Relaxed structures: I4/mcm Ir3Si(110) on Pm-3m Ti3AlN(110)

3 cells of Ir3Si(110) on 4 of Ti3AlN(110), with [001] along [001]; the film is strained by +4.8% and +3.2% in the plane and −2.8% along its normal. The learned potential PET-MAD placed the film on the substrate, for up to three pairs of terminations. DFT then relaxed up to 6 Å on each side of the interface, with the rest of the substrate held and the rest of the film rigid, and the same atoms of each slab alone.

The interface (16 Al, 72 Ir, 16 N, 24 Si and 48 Ti atoms), relaxed in r2SCAN+rVV10:
176
Lattice="-8.2193 0 0 -4.1096 -11.6238 0 0 0 38.4" pbc="T T F"
Ti -8.225 -8.716 6.726
Ti -4.115 -8.716 6.726
Ti -8.225 -2.904 6.726
Ti -4.115 -2.904 6.726
N -10.271 -8.714 6.904
N -6.161 -8.714 6.904
N -6.161 -2.902 6.904
N -2.051 -2.902 6.904
Al -8.222 -11.62 6.972
Al -4.112 -11.62 6.972
Al -8.222 -5.808 6.972
Al -4.112 -5.808 6.972
Ti -10.278 -10.219 8.191
Ti -6.169 -10.219 8.191
Ti -10.278 -7.212 8.195
Ti -6.168 -7.212 8.195
Ti -6.169 -4.407 8.191
Ti -2.059 -4.407 8.191
Ti -6.168 -1.4 8.195
Ti -2.059 -1.4 8.195
N -10.278 -11.621 9.713
N -6.168 -11.621 9.713
Al -8.221 -8.717 9.711
Al -4.112 -8.717 9.711
N -6.168 -5.809 9.713
N -2.059 -5.809 9.713
Al -8.221 -2.905 9.711
Al -4.112 -2.905 9.711
Ti -8.225 -5.815 9.785
Ti -4.115 -5.815 9.785
Ti -4.115 -0.003 9.785
Ti -0.005 -0.003 9.785
Ti -10.272 -10.174 11.177
Ti -6.163 -10.174 11.177
Ti -10.274 -7.264 11.171
Ti -6.165 -7.264 11.171
Ti -6.163 -4.362 11.177
Ti -2.053 -4.362 11.177
Ti -6.165 -1.452 11.171
Ti -2.055 -1.452 11.171
Ti -8.216 -2.869 12.524
Ti -8.194 -8.754 12.557
N -10.258 -8.699 12.636
Al -8.215 -5.82 12.601
Al -4.107 -5.805 12.604
N -6.163 -2.891 12.629
Ti -4.102 -2.948 12.592
N -2.047 -2.874 12.648
Al -4.118 -11.564 12.676
N -6.144 -8.719 12.661
Ti -4.097 -8.646 12.678
Al -4.088 -0.011 12.698
Ti -6.263 -4.39 14.03
Ti -1.923 -4.396 14.017
Ti -10.138 -10.124 14.11
Ti -10.112 -7.266 14.119
Ti -6.287 -7.224 14.077
Ti -6.276 -1.399 14.053
Ti -1.911 -1.388 14.111
Ti -6.241 -10.14 14.183
Ti -4.114 -5.758 15.276
Al -4.114 -2.907 15.294
Al -4.108 -8.577 15.398
Al -8.19 -2.911 15.386
Al -8.139 -8.716 15.523
N -10.304 -11.535 15.586
N -10.225 -5.818 15.577
N -6.211 -5.787 15.621
Ti -4.116 -0.158 15.641
N -6.182 -11.582 15.767
Ti -4.132 -11.304 15.756
Ti -8.214 -5.851 16.046
Ti -2.205 -4.211 16.816
Ti -6.35 -1.438 16.924
Ti -5.846 -4.269 16.958
Ti -10.02 -10.041 17.134
Ti -5.838 -7.223 17.136
Ti -1.707 -1.494 17.07
Ti -2.551 -7.08 17.178
Ti -6.523 -10.448 17.581
Ir -4.259 -9.298 17.747
Ir -4.033 -2.334 17.685
Ir -8.376 -7.834 17.78
Ir -8.134 -3.472 17.755
Ir -4.045 -5.256 18.312
Ir -8.018 -0.453 18.446
Ir -4.983 -0.064 18.707
Si -8.825 -5.708 18.985
Si -4.103 -7.317 19.319
Ir -6.541 -5.178 19.328
Ir -2.215 -3.854 19.441
Ir -2.368 -0.859 19.437
Si -8.19 -9.614 19.463
Ir -10.389 -8.847 19.54
Ir -6.341 -7.904 19.573
Si -8.632 -2.374 19.844
Si -4.119 -10.247 19.988
Si -4.237 -2.45 20.016
Ir -10.462 -6.371 20.679
Ir -6.465 -2.548 20.718
Ir -6.385 -10.231 20.828
Ir -4.359 -4.549 21.09
Ir -8.426 -4.485 21.218
Ir -0.281 -0.566 21.349
Ir -4.388 -0.5 21.334
Ir -4.305 -8.289 21.429
Ir -8.446 -8.345 21.47
Ir -6.375 -6.387 21.73
Ir -10.542 -10.299 21.774
Ir -2.324 -2.503 21.777
Ir -2.239 -4.958 23.019
Ir -6.386 -3.918 22.997
Ir -6.362 -1.078 23.046
Si -8.413 -10.168 23.107
Ir -6.303 -8.8 23.125
Ir -10.557 -7.732 23.096
Si -8.446 -6.332 23.073
Si -4.329 -6.261 23.087
Ir -2.36 -0.038 23.102
Si -4.366 -10.267 23.206
Si -8.396 -2.533 23.16
Si -4.373 -2.475 23.168
Ir -10.489 -10.235 24.409
Ir -6.38 -6.361 24.409
Ir -2.27 -2.486 24.409
Ir -8.44 -8.3 24.769
Ir -4.33 -4.425 24.769
Ir -0.221 -0.55 24.769
Ir -4.33 -8.305 24.983
Ir -8.44 -4.43 24.983
Ir -4.33 -0.556 24.983
Ir -6.394 -10.234 25.346
Ir -2.285 -6.359 25.346
Ir -6.394 -2.485 25.346
Si -8.473 -10.29 26.679
Si -4.302 -10.177 26.669
Ir -10.384 -8.797 26.674
Ir -6.499 -7.797 26.674
Si -4.363 -6.415 26.679
Si -8.412 -6.303 26.669
Ir -6.275 -4.923 26.674
Ir -2.39 -3.922 26.674
Si -8.473 -2.54 26.679
Si -4.302 -2.428 26.669
Ir -2.165 -1.048 26.674
Ir -6.499 -0.048 26.674
Ir -6.377 -10.238 27.995
Ir -2.267 -6.363 27.995
Ir -6.377 -2.489 27.995
Ir -4.33 -8.291 28.315
Ir -8.44 -4.417 28.315
Ir -4.33 -0.542 28.315
Ir -8.437 -8.307 28.599
Ir -4.328 -4.432 28.599
Ir -0.218 -0.558 28.599
Ir -10.502 -10.234 28.922
Ir -6.393 -6.359 28.922
Ir -2.283 -2.485 28.922
Si -4.402 -10.308 30.311
Si -8.358 -10.176 30.297
Ir -6.357 -8.812 30.256
Ir -10.511 -7.793 30.258
Si -8.512 -6.433 30.311
Si -4.248 -6.302 30.297
Ir -2.248 -4.937 30.256
Ir -6.401 -3.918 30.258
Si -4.402 -2.558 30.311
Si -8.358 -2.427 30.297
Ir -6.357 -1.063 30.256
Ir -2.292 -0.044 30.258
Ir -10.484 -10.24 31.501
Ir -6.374 -6.366 31.501
Ir -2.265 -2.491 31.501
Ir -4.327 -8.305 31.72
Ir -8.437 -4.43 31.72
Ir -4.327 -0.555 31.72

The strained slab of I4/mcm Ir3Si(110) alone (72 Ir and 24 Si atoms), relaxed in r2SCAN+rVV10:
96
Lattice="-8.2193 0 0 -4.1096 -11.6238 0 0 0 26.88" pbc="T T F"
Ir -8.253 -8.115 6.642
Ir -4.143 -4.241 6.643
Ir -8.253 -0.366 6.643
Ir -6.179 -10.054 6.814
Ir -10.289 -6.18 6.814
Ir -6.179 -2.305 6.814
Ir -10.309 -11.47 8.046
Ir -10.319 -8.611 8.049
Ir -6.201 -7.596 8.046
Ir -6.209 -4.736 8.049
Ir -2.09 -3.721 8.046
Ir -2.1 -0.862 8.049
Si -8.328 -10.08 8.052
Si -4.096 -10.033 8.116
Si -8.206 -6.158 8.115
Si -4.218 -6.206 8.053
Si -8.328 -2.331 8.052
Si -4.096 -2.284 8.116
Ir -6.26 -10.032 9.385
Ir -10.369 -6.158 9.385
Ir -6.26 -2.283 9.385
Ir -4.165 -8.128 9.76
Ir -8.275 -4.255 9.76
Ir -4.165 -0.38 9.76
Ir -8.28 -8.053 9.923
Ir -4.17 -4.177 9.923
Ir -8.28 -0.303 9.923
Ir -10.292 -10.035 10.321
Ir -6.182 -6.16 10.321
Ir -2.072 -2.285 10.321
Ir -6.293 -11.448 11.634
Si -4.182 -10.052 11.641
Ir -6.173 -8.613 11.634
Ir -10.402 -7.573 11.634
Si -8.292 -6.177 11.641
Ir -2.064 -4.739 11.634
Ir -6.292 -3.699 11.634
Si -4.182 -2.302 11.641
Ir -6.174 -0.864 11.634
Si -8.257 -10.008 11.683
Si -4.147 -6.134 11.683
Si -8.257 -2.26 11.684
Ir -10.344 -10.028 12.973
Ir -6.235 -6.153 12.973
Ir -2.125 -2.279 12.973
Ir -8.295 -8.092 13.333
Ir -4.186 -4.218 13.333
Ir -8.295 -0.343 13.333
Ir -4.186 -8.098 13.547
Ir -8.295 -4.223 13.547
Ir -4.186 -0.348 13.547
Ir -6.249 -10.027 13.91
Ir -10.359 -6.152 13.91
Ir -6.249 -2.277 13.91
Ir -10.464 -11.464 15.238
Si -8.328 -10.082 15.243
Si -4.157 -9.97 15.233
Ir -10.239 -8.59 15.239
Ir -6.354 -7.59 15.238
Si -4.218 -6.208 15.243
Si -8.267 -6.096 15.233
Ir -6.13 -4.715 15.239
Ir -2.245 -3.715 15.238
Si -8.328 -2.333 15.243
Si -4.157 -2.221 15.233
Ir -2.02 -0.841 15.239
Ir -6.232 -10.03 16.559
Ir -10.342 -6.156 16.559
Ir -6.232 -2.281 16.559
Ir -4.185 -8.084 16.879
Ir -8.295 -4.21 16.879
Ir -4.185 -0.335 16.879
Ir -8.292 -8.1 17.163
Ir -4.183 -4.225 17.163
Ir -8.292 -0.35 17.163
Ir -10.357 -10.027 17.486
Ir -6.248 -6.152 17.486
Ir -2.138 -2.278 17.486
Ir -6.256 -11.46 18.822
Ir -6.212 -8.604 18.82
Ir -10.366 -7.585 18.822
Ir -2.103 -4.73 18.82
Ir -6.256 -3.711 18.822
Ir -6.212 -0.855 18.82
Si -4.257 -10.1 18.875
Si -8.213 -9.969 18.861
Si -8.367 -6.226 18.875
Si -4.103 -6.094 18.861
Si -4.257 -2.351 18.875
Si -8.213 -2.22 18.861
Ir -10.339 -10.033 20.065
Ir -6.229 -6.158 20.065
Ir -2.12 -2.284 20.065
Ir -4.182 -8.097 20.284
Ir -8.292 -4.223 20.284
Ir -4.182 -0.348 20.284

The interface (16 Al, 72 Ir, 16 N, 24 Si and 48 Ti atoms), relaxed in r2SCAN+rVV10:
176
Lattice="-8.2193 0 0 -4.1096 -11.6238 0 0 0 38.4" pbc="T T F"
Ti -8.225 -8.716 6.942
Ti -4.115 -8.716 6.942
Ti -8.225 -2.904 6.942
Ti -4.115 -2.904 6.942
N -10.271 -8.714 7.119
N -6.161 -8.714 7.119
N -6.161 -2.902 7.119
N -2.051 -2.902 7.119
Al -8.222 -11.62 7.187
Al -4.112 -11.62 7.187
Al -8.222 -5.808 7.187
Al -4.112 -5.808 7.187
Ti -10.278 -10.219 8.406
Ti -6.169 -10.219 8.406
Ti -10.278 -7.212 8.411
Ti -6.168 -7.212 8.411
Ti -6.169 -4.407 8.406
Ti -2.059 -4.407 8.406
Ti -6.168 -1.4 8.411
Ti -2.059 -1.4 8.411
N -10.278 -11.621 9.929
N -6.168 -11.621 9.929
Al -8.221 -8.717 9.927
Al -4.112 -8.717 9.927
N -6.168 -5.809 9.929
N -2.059 -5.809 9.929
Al -8.221 -2.905 9.927
Al -4.112 -2.905 9.927
Ti -8.225 -5.815 10
Ti -4.115 -5.815 10
Ti -4.115 -0.003 10
Ti -0.005 -0.003 10
Ti -10.272 -10.174 11.392
Ti -6.163 -10.174 11.392
Ti -10.274 -7.264 11.386
Ti -6.165 -7.264 11.386
Ti -6.163 -4.362 11.392
Ti -2.053 -4.362 11.392
Ti -6.165 -1.452 11.386
Ti -2.055 -1.452 11.386
Ti -8.22 -8.711 12.698
Ti -8.209 -2.824 12.685
Al -8.225 -5.831 12.815
Al -4.12 -5.846 12.809
N -6.138 -2.853 12.841
N -2.054 -2.873 12.848
Al -4.119 -0.028 12.839
Al -12.32 -11.602 12.864
N -10.274 -8.764 12.865
N -6.164 -8.692 12.868
Ti -4.096 -3.034 12.928
Ti -4.109 -8.803 13.02
Ti -6.31 -4.388 14.165
Ti -6.441 -10.109 14.305
Ti -10.162 -7.387 14.341
Ti -1.874 -4.326 14.279
Ti -10.032 -10.205 14.369
Ti -6.225 -7.285 14.392
Ti -6.083 -1.474 14.409
Ti -2.162 -1.471 14.385
Al -8.175 -2.796 15.392
Ti -4.101 -5.626 15.522
Ti -4.23 -11.376 15.591
N -10.215 -5.826 15.589
N -6.252 -11.519 15.719
N -6.226 -5.68 15.751
Al -4.073 -2.95 15.759
Al -4.064 -8.664 15.903
N -6.151 -0.006 15.878
Al -8.172 -8.51 16.04
Ti -8.251 -5.783 16.025
Ti -4.046 -0.282 16.263
Ti -6.396 -4.001 17.017
Ti -10.024 -10.176 17.329
Ti -6.226 -10.201 17.283
Ti -10.496 -6.85 17.357
Ti -5.763 -6.826 17.411
Ti -1.657 -2.978 17.396
Ti -7.109 -1.169 17.383
Ir -3.896 -4.59 17.749
Ir -4.017 -10.512 18.323
Ir -8.088 -6.808 18.33
Ti -4.152 -2.171 18.508
Ir -1.793 -0.977 18.779
Ir -9.879 -4.888 18.961
Ir -7.956 -10.691 19.083
Ir -10.087 -8.621 19.142
Ir -5.987 -8.605 19.177
Ir -7.85 -2.91 19.206
Ir -5.998 -4.936 19.268
Ir -3.862 -6.703 19.369
Ir -5.977 -0.762 19.435
Si -1.772 -2.819 20.511
Ir -3.815 -4.174 20.64
Si -6.009 -10.559 20.716
Ir -3.903 -9.149 20.746
Ir -8.249 -0.365 20.727
Ir -8.079 -8.178 20.763
Ir -8.063 -5.309 20.78
Ir -3.726 -1.352 20.819
Si -10.136 -10.486 20.906
Si -6.059 -6.76 20.915
Si -10.04 -6.689 20.926
Si -5.912 -2.842 20.853
Ir -7.994 -10.565 22.007
Ir -8.113 -2.819 21.992
Ir -3.918 -6.702 22.077
Ir -5.963 -0.895 22.355
Ir -5.971 -8.666 22.478
Ir -1.89 -4.753 22.505
Ir -5.949 -4.741 22.513
Ir -10.086 -8.623 22.615
Ir -1.857 -0.88 22.669
Ir -3.904 -10.591 22.988
Ir -8.024 -6.71 23.008
Ir -3.92 -2.83 22.989
Si -6.009 -10.63 24.331
Si -10.058 -10.518 24.321
Ir -7.921 -9.137 24.326
Ir -4.035 -8.137 24.326
Si -10.119 -6.755 24.331
Si -5.948 -6.643 24.321
Ir -3.811 -5.263 24.326
Ir -8.145 -4.262 24.326
Si -6.009 -2.88 24.331
Si -1.839 -2.768 24.321
Ir -7.921 -1.388 24.326
Ir -4.035 -0.388 24.326
Ir -3.916 -10.575 25.654
Ir -8.025 -6.701 25.654
Ir -3.916 -2.826 25.654
Ir -10.086 -8.64 26.014
Ir -5.976 -4.765 26.014
Ir -1.867 -0.89 26.014
Ir -5.976 -8.645 26.228
Ir -1.867 -4.771 26.228
Ir -5.976 -0.896 26.228
Ir -8.04 -10.574 26.591
Ir -3.93 -6.699 26.591
Ir -8.04 -2.825 26.591
Si -5.906 -10.538 27.847
Si -10.016 -6.664 27.847
Si -5.906 -2.789 27.847
Si -10.155 -10.623 27.86
Ir -3.838 -9.14 27.938
Ir -8.111 -8.141 27.938
Si -6.045 -6.748 27.86
Ir -7.947 -5.266 27.938
Ir -4.002 -4.267 27.938
Si -1.936 -2.873 27.86
Ir -3.838 -1.391 27.938
Ir -8.111 -0.392 27.938
Ir -8.012 -10.579 29.233
Ir -3.903 -6.705 29.233
Ir -8.012 -2.83 29.233
Ir -5.968 -8.635 29.614
Ir -1.858 -4.76 29.614
Ir -5.968 -0.886 29.614
Ir -10.079 -8.651 29.738
Ir -5.97 -4.776 29.738
Ir -1.86 -0.902 29.738
Ir -3.92 -10.579 30.342
Ir -8.03 -6.704 30.342
Ir -3.92 -2.829 30.342
Si -9.915 -10.569 31.262
Si -6.137 -10.597 31.264
Si -10.246 -6.723 31.264
Si -5.806 -6.694 31.262
Si -6.137 -2.848 31.264
Si -1.696 -2.82 31.262
Ir -7.98 -9.153 31.453
Ir -3.959 -8.132 31.458
Ir -3.87 -5.278 31.453
Ir -8.068 -4.257 31.458
Ir -7.98 -1.404 31.453
Ir -3.958 -0.382 31.458

The strained slab of I4/mcm Ir3Si(110) alone (72 Ir and 24 Si atoms), relaxed in r2SCAN+rVV10:
96
Lattice="-8.2193 0 0 -4.1096 -11.6238 0 0 0 25.92" pbc="T T F"
Ir -4.447 -10.45 6.486
Ir -4.523 -2.715 6.586
Ir -7.578 -6.679 6.688
Ir -10 -7.933 6.947
Ir -9.987 -5.264 6.987
Ir -1.93 -0.693 7.037
Si -10.447 -10.219 7.14
Ir -6.027 -8.598 7.117
Ir -6.017 -4.692 7.097
Si -2.248 -2.983 7.176
Ir -8.057 -10.591 7.355
Ir -4.064 -6.608 7.35
Ir -8.074 -2.767 7.352
Ir -6.004 -0.864 7.492
Ir -3.79 -8.986 8.602
Ir -3.792 -4.28 8.606
Ir -8.099 -8.285 8.739
Ir -8.034 -5.07 8.738
Ir -3.782 -1.354 8.728
Ir -8.215 -0.42 8.686
Si -5.904 -10.439 8.783
Si -6.144 -6.677 8.826
Si -5.884 -2.915 8.875
Si -9.932 -6.657 8.967
Ir -8.01 -10.588 9.981
Ir -3.901 -6.654 9.954
Ir -8.092 -2.765 9.975
Ir -6 -0.841 10.3
Ir -5.943 -8.615 10.393
Ir -5.945 -4.715 10.515
Ir -1.864 -4.745 10.471
Ir -10.086 -8.574 10.579
Ir -1.873 -0.86 10.6
Ir -3.89 -10.525 10.873
Ir -7.963 -6.67 10.899
Ir -3.887 -2.814 10.894
Si -10.048 -10.489 12.241
Ir -7.911 -9.109 12.246
Ir -4.026 -8.109 12.246
Si -5.939 -6.615 12.241
Ir -3.801 -5.235 12.246
Ir -8.136 -4.234 12.246
Si -1.829 -2.74 12.241
Ir -7.911 -1.36 12.246
Ir -4.026 -0.359 12.246
Si -6 -10.601 12.251
Si -10.109 -6.727 12.251
Si -6 -2.852 12.251
Ir -3.906 -10.547 13.575
Ir -8.016 -6.672 13.575
Ir -3.906 -2.798 13.575
Ir -10.076 -8.611 13.934
Ir -5.967 -4.737 13.934
Ir -1.857 -0.862 13.934
Ir -5.967 -8.617 14.149
Ir -1.857 -4.742 14.149
Ir -5.967 -0.868 14.149
Ir -8.03 -10.546 14.511
Ir -3.921 -6.671 14.511
Ir -8.03 -2.797 14.511
Si -10.145 -10.595 15.78
Si -5.897 -10.51 15.767
Si -6.036 -6.72 15.78
Si -10.007 -6.635 15.767
Si -5.897 -2.761 15.767
Si -1.926 -2.845 15.78
Ir -3.828 -9.112 15.858
Ir -8.102 -8.113 15.858
Ir -7.938 -5.237 15.858
Ir -3.992 -4.239 15.858
Ir -3.828 -1.363 15.858
Ir -8.102 -0.364 15.858
Ir -8.003 -10.551 17.154
Ir -3.893 -6.677 17.154
Ir -8.003 -2.802 17.154
Ir -5.958 -8.607 17.535
Ir -1.848 -4.732 17.535
Ir -5.958 -0.858 17.535
Ir -10.07 -8.623 17.658
Ir -5.96 -4.748 17.658
Ir -1.851 -0.874 17.658
Ir -3.91 -10.55 18.262
Ir -8.02 -6.676 18.262
Ir -3.91 -2.801 18.262
Si -6.127 -10.569 19.184
Si -9.906 -10.54 19.183
Si -10.237 -6.695 19.184
Si -5.796 -6.666 19.183
Si -6.127 -2.82 19.184
Si -1.687 -2.791 19.183
Ir -7.97 -9.125 19.374
Ir -3.949 -8.103 19.378
Ir -3.861 -5.25 19.374
Ir -8.059 -4.229 19.378
Ir -7.97 -1.376 19.374
Ir -3.949 -0.354 19.378

The interface (16 Al, 72 Ir, 16 N, 24 Si and 48 Ti atoms), relaxed in r2SCAN+rVV10:
176
Lattice="-8.2193 0 0 -4.1096 -11.6238 0 0 0 38.4" pbc="T T F"
Ti -8.225 -8.716 6.978
Ti -4.115 -8.716 6.978
Ti -8.225 -2.904 6.978
Ti -4.115 -2.904 6.978
Al -8.222 -11.62 7.224
Al -4.112 -11.62 7.224
N -10.271 -8.714 7.156
N -6.161 -8.714 7.156
Al -8.222 -5.808 7.224
Al -4.112 -5.808 7.224
N -6.161 -2.902 7.156
N -2.051 -2.902 7.156
Ti -10.278 -10.219 8.443
Ti -6.169 -10.219 8.443
Ti -10.278 -7.212 8.447
Ti -6.168 -7.212 8.447
Ti -6.169 -4.407 8.443
Ti -2.059 -4.407 8.443
Ti -6.168 -1.4 8.447
Ti -2.059 -1.4 8.447
N -10.278 -11.621 9.965
N -6.168 -11.621 9.965
Al -8.221 -8.717 9.963
Al -4.112 -8.717 9.963
Ti -8.225 -5.815 10.037
N -6.168 -5.809 9.965
Ti -4.115 -5.815 10.037
N -2.059 -5.809 9.965
Al -8.221 -2.905 9.963
Al -4.112 -2.905 9.963
Ti -4.115 -0.003 10.037
Ti -0.005 -0.003 10.037
Ti -10.272 -10.174 11.429
Ti -6.163 -10.174 11.429
Ti -10.274 -7.264 11.423
Ti -6.165 -7.264 11.423
Ti -6.163 -4.362 11.429
Ti -2.053 -4.362 11.429
Ti -6.165 -1.452 11.423
Ti -2.055 -1.452 11.423
Ti -8.222 -8.766 12.759
Ti -4.112 -2.995 12.803
Ti -8.231 -2.906 12.836
N -10.286 -8.723 12.91
N -6.161 -8.735 12.921
Al -8.235 -5.859 12.904
Al -4.122 -5.873 12.908
N -6.174 -2.941 12.857
N -2.061 -2.929 12.881
Al -4.092 -0.076 12.876
Al -0.009 -0.016 12.881
Ti -4.119 -8.807 12.982
Ti -10.095 -10.281 14.257
Ti -6.341 -10.264 14.327
Ti -6.229 -4.473 14.257
Ti -2.015 -4.467 14.275
Ti -6.193 -1.559 14.321
Ti -10.219 -7.363 14.442
Ti -6.303 -7.335 14.418
Ti -2.04 -1.563 14.398
Al -4.152 -3.071 15.492
Ti -4.103 -11.487 15.64
Al -8.231 -8.703 15.747
Ti -4.159 -5.942 15.737
N -6.106 -0.101 15.749
N -6.231 -5.779 15.848
Al -8.215 -2.9 15.752
N -2.084 -5.826 15.853
N -2.038 -0.07 15.861
Al -4.177 -8.734 16.016
Ti -8.262 -5.662 15.987
Ti -4.045 -0.345 16.001
Ti -10.069 -10.182 17.074
Ti -2.25 -4.141 17.099
Ti -5.85 -4.269 17.249
Ti -6.34 -10.123 17.262
Ti -6.401 -7.153 17.355
Ti -10.319 -7.115 17.43
Ti -6.57 -1.332 17.364
Ti -1.522 -1.25 17.606
Ir -4.055 -2.311 17.782
Ir -8.141 -3.519 18.166
Ir -3.94 -10.684 18.301
Ir -8.361 -8.701 18.265
Ir -4.213 -6.258 18.387
Ir -8.249 -11.353 18.515
Ir -8.359 -6.126 18.701
Si -4.913 -8.536 18.775
Si -2.244 -4.972 19.435
Si -10.424 -9.075 19.466
Ir -7.847 -1.364 19.606
Si -6.548 -4.949 19.682
Si -5.334 -1.686 19.693
Ir -4.366 -4.068 19.776
Ir -2.07 -2.537 19.813
Ir -6.687 -9.807 20.114
Ir -6.192 -7.133 20.345
Si -1.492 -0.172 20.272
Ir -10.296 -11.108 20.502
Ir -10.353 -7.005 20.499
Ir -4.069 -8.824 20.957
Ir -8.739 -4.706 20.986
Ir -3.727 -0.605 21.006
Ir -6.492 -3.11 21.155
Ir -4.318 -11.121 22.233
Ir -4.261 -6.25 22.153
Ir -8.451 -9.997 22.272
Ir -8.309 -7.147 22.257
Ir -4.112 -3.194 22.274
Ir -8.601 -2.344 22.311
Si -6.412 -8.642 22.363
Si -10.334 -8.6 22.537
Si -2.364 -4.754 22.517
Si -6.483 -0.824 22.561
Si -6.144 -4.89 22.659
Si -2.141 -0.896 22.697
Ir -4.311 -8.613 23.643
Ir -8.421 -4.738 23.643
Ir -4.311 -0.864 23.643
Ir -6.372 -10.552 24.003
Ir -10.481 -6.678 24.003
Ir -6.372 -2.803 24.003
Ir -10.482 -10.557 24.217
Ir -6.372 -6.683 24.217
Ir -2.262 -2.808 24.217
Ir -8.435 -8.612 24.579
Ir -4.326 -4.737 24.579
Ir -8.435 -0.863 24.579
Ir -8.316 -11.05 25.908
Ir -4.431 -10.049 25.908
Si -10.514 -8.667 25.913
Si -6.344 -8.555 25.903
Ir -4.207 -7.175 25.908
Ir -8.541 -6.175 25.908
Si -6.405 -4.793 25.913
Si -2.234 -4.681 25.903
Ir -8.316 -3.301 25.908
Ir -4.431 -2.3 25.908
Si -2.295 -0.918 25.913
Si -6.344 -0.806 25.903
Ir -8.42 -8.618 27.23
Ir -4.311 -4.743 27.23
Ir -8.42 -0.869 27.23
Ir -10.48 -10.549 27.564
Ir -6.371 -6.674 27.564
Ir -2.261 -2.799 27.564
Ir -6.37 -10.563 27.782
Ir -10.48 -6.689 27.782
Ir -6.37 -2.814 27.782
Ir -4.324 -8.615 28.185
Ir -8.433 -4.74 28.185
Ir -4.324 -0.866 28.185
Ir -4.239 -10.971 29.424
Ir -8.494 -10.136 29.429
Ir -8.348 -7.096 29.424
Ir -4.384 -6.261 29.429
Ir -4.239 -3.221 29.424
Ir -8.494 -2.386 29.429
Si -10.393 -8.591 29.637
Si -6.447 -8.639 29.644
Si -2.337 -4.764 29.644
Si -6.283 -4.717 29.637
Si -6.447 -0.889 29.644
Si -2.173 -0.842 29.637
Ir -4.306 -8.618 30.827
Ir -8.416 -4.743 30.827
Ir -4.306 -0.868 30.827
Ir -10.476 -10.557 31.137
Ir -6.364 -10.556 31.071
Ir -10.474 -6.681 31.071
Ir -6.366 -6.682 31.137
Ir -6.364 -2.807 31.071
Ir -2.256 -2.808 31.137
Ir -8.418 -8.608 31.481
Ir -4.308 -4.734 31.481
Ir -8.418 -0.859 31.481

The strained slab of I4/mcm Ir3Si(110) alone (72 Ir and 24 Si atoms), relaxed in r2SCAN+rVV10:
96
Lattice="-8.2193 0 0 -4.1096 -11.6238 0 0 0 25.92" pbc="T T F"
Si -6.598 -8.572 6.633
Ir -4.551 -7.372 6.607
Ir -8.422 -6.245 6.631
Ir -8.511 -3.396 6.631
Ir -4.16 -2.273 6.608
Si -2.107 -1.079 6.631
Ir -7.867 -11.032 6.802
Ir -4.945 -10.24 6.804
Si -6.553 -4.831 6.766
Si -2.159 -4.812 6.767
Si -10.894 -8.705 6.889
Si -6.032 -0.938 6.889
Ir -4.355 -4.822 7.678
Ir -8.616 -8.631 7.774
Ir -8.308 -1.013 7.774
Ir -10.519 -10.634 8.197
Ir -6.429 -6.779 8.434
Ir -10.583 -6.692 8.352
Ir -6.348 -2.956 8.351
Ir -2.28 -2.861 8.437
Ir -8.469 -4.822 8.85
Ir -4.338 -8.687 8.854
Ir -4.374 -0.956 8.854
Ir -6.41 -10.63 8.961
Ir -8.473 -7.27 10.144
Ir -4.412 -6.225 10.147
Ir -4.297 -3.417 10.146
Ir -8.452 -2.373 10.145
Ir -4.143 -11.164 10.154
Ir -8.676 -10.102 10.156
Si -10.537 -8.592 10.199
Si -2.338 -4.855 10.214
Si -6.37 -4.786 10.205
Si -6.388 -1.047 10.208
Si -6.485 -8.608 10.302
Si -2.219 -1.033 10.297
Ir -4.349 -8.696 11.491
Ir -8.458 -4.822 11.491
Ir -4.349 -0.947 11.491
Ir -6.409 -10.635 11.851
Ir -10.519 -6.761 11.851
Ir -6.409 -2.886 11.851
Ir -10.519 -10.641 12.065
Ir -6.409 -6.766 12.065
Ir -2.3 -2.891 12.065
Ir -8.473 -8.695 12.428
Ir -4.363 -4.82 12.428
Ir -8.473 -0.946 12.428
Ir -8.354 -11.133 13.756
Ir -4.468 -10.132 13.756
Si -10.552 -8.751 13.761
Si -6.381 -8.638 13.751
Ir -4.244 -7.258 13.756
Ir -8.578 -6.258 13.756
Si -6.442 -4.876 13.761
Si -2.271 -4.764 13.751
Ir -8.354 -3.384 13.756
Ir -4.468 -2.383 13.756
Si -2.333 -1.001 13.761
Si -6.381 -0.889 13.751
Ir -8.458 -8.701 15.078
Ir -4.348 -4.827 15.078
Ir -8.458 -0.952 15.078
Ir -10.518 -10.632 15.413
Ir -6.408 -6.757 15.413
Ir -2.298 -2.883 15.413
Ir -6.408 -10.647 15.631
Ir -10.517 -6.772 15.631
Ir -6.408 -2.897 15.631
Ir -4.361 -8.698 16.034
Ir -8.471 -4.824 16.034
Ir -4.361 -0.949 16.034
Ir -4.276 -11.054 17.272
Ir -8.531 -10.219 17.277
Ir -8.386 -7.179 17.272
Ir -4.422 -6.344 17.277
Ir -4.276 -3.305 17.272
Ir -8.531 -2.47 17.277
Si -10.43 -8.674 17.486
Si -6.484 -8.722 17.492
Si -6.32 -4.8 17.486
Si -2.375 -4.847 17.492
Si -6.484 -0.972 17.492
Si -2.211 -0.925 17.486
Ir -4.344 -8.701 18.675
Ir -8.454 -4.826 18.675
Ir -4.344 -0.952 18.675
Ir -6.402 -10.639 18.919
Ir -10.511 -6.765 18.919
Ir -6.402 -2.89 18.919
Ir -10.513 -10.64 18.986
Ir -6.403 -6.765 18.986
Ir -2.294 -2.891 18.986
Ir -8.456 -8.691 19.33
Ir -4.346 -4.817 19.33
Ir -8.456 -0.942 19.33
